Relaxed structures: I41/amd YPO4(100) on R-3m CuInO2(01-12)

1 cell of YPO4(100) on 2 of CuInO2(01-12), with [001] along [01-1-1]; the film is strained by +1.2% and −3.8% in the plane and +0.3% along its normal. The learned potential PET-MAD placed the film on the substrate, for up to three pairs of terminations. DFT then relaxed up to 6 Å on each side of the interface, with the rest of the substrate held and the rest of the film rigid, and the same atoms of each slab alone.

The interface (18 Cu, 18 In, 84 O, 12 P and 12 Y atoms), relaxed in r2SCAN+rVV10:
144
Lattice="0 6.0915 0 -6.5986 0 0 0 0 57.6" pbc="T T F"
O -3.299 0.641 6.97
O 0 0.641 6.97
In -4.949 1.771 7.571
In -1.65 1.771 7.571
Cu -3.299 5.005 7.566
Cu 0 5.005 7.566
O -6.598 3.211 7.993
O -3.299 3.211 7.993
O -4.949 1.597 9.718
O -1.65 1.597 9.718
In -3.3 2.924 10.181
In 0 2.924 10.181
Cu -4.947 5.954 10.282
Cu -1.647 5.954 10.282
O -4.949 4.205 10.776
O -1.65 4.205 10.776
O -3.299 2.47 12.329
O 0 2.47 12.329
Cu -3.299 0.731 12.902
Cu 0 0.731 12.902
In -4.949 3.776 12.902
In -1.65 3.776 12.902
O -3.299 5.083 13.474
O 0 5.083 13.474
O -4.949 3.364 15.043
O -1.65 3.364 15.043
Cu -4.949 1.624 15.616
Cu -1.65 1.624 15.616
In -3.299 4.67 15.616
In 0 4.67 15.616
O -4.949 5.976 16.188
O -1.65 5.976 16.188
O -3.299 4.257 17.757
O 0 4.257 17.757
Cu -3.299 2.518 18.329
Cu 0 2.518 18.329
In -4.949 5.563 18.329
In -1.65 5.563 18.329
O -3.299 0.778 18.902
O 0 0.778 18.902
O -4.949 5.151 20.471
O -1.65 5.151 20.471
In -3.299 0.365 21.043
In 0 0.365 21.043
Cu -4.949 3.411 21.043
Cu -1.65 3.411 21.043
O -4.949 1.672 21.616
O -1.65 1.672 21.616
O -3.299 6.044 23.185
O 0 6.044 23.185
In -4.949 1.259 23.757
In -1.65 1.259 23.757
Cu -3.299 4.304 23.757
Cu 0 4.304 23.757
O -3.299 2.565 24.33
O 0 2.565 24.33
O -1.652 0.842 25.889
O -4.948 0.854 25.892
In -3.288 2.175 26.45
In -0.006 2.153 26.467
Cu -4.952 5.223 26.51
Cu -1.646 5.214 26.534
O -4.952 3.47 27.041
O -1.637 3.467 27.089
O -3.315 1.678 28.532
O -0.021 1.66 28.565
Cu -3.277 5.966 28.966
Cu -6.564 5.954 29.057
In -4.896 2.993 29.15
In -1.615 2.983 29.238
O -3.205 4.332 29.813
O -6.481 4.274 29.872
O -2.364 1.798 31.054
O -5.613 2.075 31.069
O -0.335 0.14 32.13
O -4.578 0.084 32.231
P -5.735 1.099 32.236
Y -5.784 4.141 32.196
Y -2.469 5.646 32.17
P -2.462 2.621 32.347
O -3.661 3.566 32.437
O -1.302 3.633 32.381
O -2.451 1.576 33.461
O -5.804 2.006 33.463
O -5.815 4.702 34.452
O -2.486 5.136 34.457
O -3.676 3.188 35.643
O -4.617 0.524 35.671
O -0.379 0.529 35.694
Y -2.497 1.102 35.692
Y -5.797 2.6 35.675
O -1.319 3.186 35.655
P -2.496 4.174 35.653
P -5.8 5.635 35.669
O -5.791 4.69 36.88
O -2.501 5.099 36.88
O -2.491 1.643 37.906
O -5.802 2.053 37.905
O -4.614 0.131 39.113
O -0.373 0.125 39.114
P -5.795 1.11 39.113
P -2.497 2.587 39.113
O -3.678 3.567 39.112
O -1.32 3.571 39.113
Y -5.797 4.147 39.113
Y -2.496 5.641 39.113
O -2.491 1.644 40.321
O -5.8 2.054 40.32
O -5.79 4.688 41.347
O -2.503 5.099 41.346
O -4.62 0.525 42.553
O -0.379 0.521 42.553
Y -2.498 1.101 42.554
Y -5.795 2.595 42.554
O -3.672 3.171 42.555
O -1.315 3.177 42.553
P -2.496 4.156 42.553
P -5.796 5.633 42.553
O -5.791 4.69 43.761
O -2.501 5.099 43.761
O -2.491 1.643 44.787
O -5.802 2.053 44.787
O -4.614 0.14 45.993
O -0.379 0.139 46
P -5.796 1.119 45.998
P -2.496 2.578 45.998
O -3.679 3.556 45.993
O -1.315 3.559 45.998
Y -5.796 4.167 46.007
Y -2.498 5.621 46.005
O -2.498 1.626 47.204
O -5.795 2.071 47.203
O -5.791 4.773 48.221
O -2.498 5.012 48.22
Y -2.495 1.01 49.383
Y -5.794 2.681 49.385
O -4.633 0.584 49.531
O -0.357 0.584 49.528
O -3.656 3.109 49.533
O -1.333 3.111 49.525
P -2.495 4.14 49.515
P -5.794 5.645 49.516
O -5.795 4.645 50.636
O -2.493 5.14 50.635

The strained slab of I41/amd YPO4(100) alone (48 O, 12 P and 12 Y atoms), relaxed in r2SCAN+rVV10:
72
Lattice="0 6.0915 0 -6.5986 0 0 0 0 33.6" pbc="T T F"
O -2.494 1.605 6.997
O -5.791 2.102 6.997
O -4.63 0.07 8.103
O -0.355 0.07 8.098
P -5.792 1.101 8.118
P -2.493 2.606 8.117
O -3.654 3.637 8.102
O -1.331 3.637 8.099
Y -5.792 4.062 8.248
Y -2.493 5.736 8.248
O -2.491 1.737 9.414
O -5.795 1.969 9.415
O -5.794 4.676 10.428
O -2.493 5.123 10.428
O -4.609 0.517 11.633
O -0.378 0.514 11.636
Y -2.494 1.128 11.631
Y -5.794 2.579 11.632
O -3.678 3.19 11.633
O -1.31 3.193 11.637
P -2.495 4.17 11.636
P -5.792 5.629 11.636
O -5.788 4.695 12.847
O -2.499 5.104 12.846
O -2.489 1.648 13.873
O -5.8 2.058 13.872
O -4.612 0.136 15.079
O -0.371 0.131 15.081
P -5.793 1.115 15.08
P -2.495 2.592 15.08
O -3.676 3.572 15.079
O -1.318 3.576 15.079
Y -5.795 4.152 15.08
Y -2.494 5.646 15.08
O -2.489 1.649 16.288
O -5.798 2.059 16.287
O -5.788 4.694 17.314
O -2.501 5.104 17.313
O -4.617 0.53 18.52
O -0.376 0.526 18.52
Y -2.496 1.107 18.521
Y -5.793 2.6 18.521
O -3.67 3.176 18.521
O -1.313 3.182 18.52
P -2.494 4.161 18.52
P -5.794 5.638 18.52
O -5.788 4.695 19.728
O -2.499 5.104 19.727
O -2.489 1.648 20.754
O -5.8 2.058 20.753
O -4.612 0.145 21.96
O -0.377 0.144 21.967
P -5.794 1.124 21.965
P -2.494 2.583 21.965
O -3.676 3.561 21.96
O -1.313 3.564 21.965
Y -5.794 4.172 21.974
Y -2.495 5.626 21.972
O -2.496 1.631 23.171
O -5.792 2.076 23.17
O -5.789 4.778 24.188
O -2.496 5.018 24.187
Y -2.493 1.015 25.35
Y -5.792 2.687 25.352
O -4.631 0.589 25.498
O -0.355 0.589 25.495
O -3.653 3.114 25.5
O -1.331 3.116 25.492
P -2.493 4.145 25.481
P -5.792 5.65 25.483
O -5.793 4.65 26.602
O -2.491 5.145 26.602
